Relaxed surfaces of MgNi2Sn (Fm-3m)

Miller indices refer to the conventional cell with roughly a = 6.1 Å. A slab's termination, or an adsorbate's site, needn't be the most stable one. Unless it was free, the lattice is the bulk crystal's, which may come from another functional.

A (110) slab (4 Mg, 8 Ni and 4 Sn atoms), relaxed in RPBE:
16
Lattice="4.4144 0 0 0 6.2429 0 0 0 20.9416" pbc="T T F"
Mg 0 0 7.016
Sn 0 3.121 6.969
Ni 2.207 1.754 7.384
Ni 2.207 4.489 7.384
Ni 0 1.609 9.241
Ni 0 4.634 9.241
Sn 2.207 0 9.32
Mg 2.207 3.121 9.547
Mg 0 0 11.394
Sn 0 3.121 11.622
Ni 2.207 1.513 11.701
Ni 2.207 4.73 11.701
Ni 0 1.367 13.557
Ni 0 4.875 13.557
Mg 2.207 3.121 13.926
Sn 2.207 0 13.973

A (110) slab with H added as an adsorbate (1 H, 8 Mg, 16 Ni and 8 Sn atoms), relaxed in RPBE with the first 16 atoms held:
33
Lattice="4.4144 6.2429 0 -4.4144 6.2429 0 0 0 20.9416" pbc="T T F"
Sn 0 3.121 5.719
Sn 0 9.364 5.719
Mg 0 0 5.766
Mg 0 6.243 5.766
Ni -2.207 4.489 6.134
Ni 2.207 4.489 6.134
Ni -2.207 7.997 6.134
Ni 2.207 7.997 6.134
Ni 0 1.609 7.991
Ni 0 4.634 7.991
Ni 0 7.851 7.991
Ni 0 10.877 7.991
Sn -2.207 6.243 8.07
Sn 2.207 6.243 8.07
Mg -2.207 3.121 8.297
Mg 2.207 3.121 8.297
Mg 0 0.058 10.19
Mg 0 6.184 10.19
Sn 0 3.121 10.282
Sn 0 9.364 10.393
Ni -2.233 4.71 10.458
Ni 2.233 4.71 10.458
Ni -2.182 7.776 10.458
Ni 2.182 7.776 10.458
Ni 0 7.536 12.312
Ni 0 11.192 12.312
Ni 0 1.611 12.429
Ni 0 4.632 12.429
Sn -2.207 6.243 12.712
Sn 2.207 6.243 12.712
Mg -2.12 9.364 12.711
Mg 2.12 9.364 12.711
H 0 3.121 13.254

A (110) slab with S added as an adsorbate (8 Mg, 16 Ni, 1 S and 8 Sn atoms), relaxed in RPBE with the first 16 atoms held:
33
Lattice="4.4144 6.2429 0 -4.4144 6.2429 0 0 0 20.9416" pbc="T T F"
Sn 0 3.121 5.719
Sn 0 9.364 5.719
Mg 0 0 5.766
Mg 0 6.243 5.766
Ni -2.207 4.489 6.134
Ni 2.207 4.489 6.134
Ni -2.207 7.997 6.134
Ni 2.207 7.997 6.134
Ni 0 1.609 7.991
Ni 0 4.634 7.991
Ni 0 7.851 7.991
Ni 0 10.877 7.991
Sn -2.207 6.243 8.07
Sn 2.207 6.243 8.07
Mg -2.207 3.121 8.297
Mg 2.207 3.121 8.297
Mg 0 0.035 10.166
Mg 0 6.208 10.166
Sn 0 9.364 10.339
Sn 0 3.121 10.375
Ni -2.215 4.684 10.469
Ni 2.215 4.684 10.469
Ni -2.199 7.802 10.469
Ni 2.199 7.802 10.469
Ni 0 7.623 12.281
Ni 0 11.106 12.281
Ni 0 1.371 12.463
Ni 0 4.872 12.463
Sn -2.207 6.243 12.685
Sn 2.207 6.243 12.685
Mg -2.143 9.364 12.777
Mg 2.143 9.364 12.777
S 0 3.121 13.906
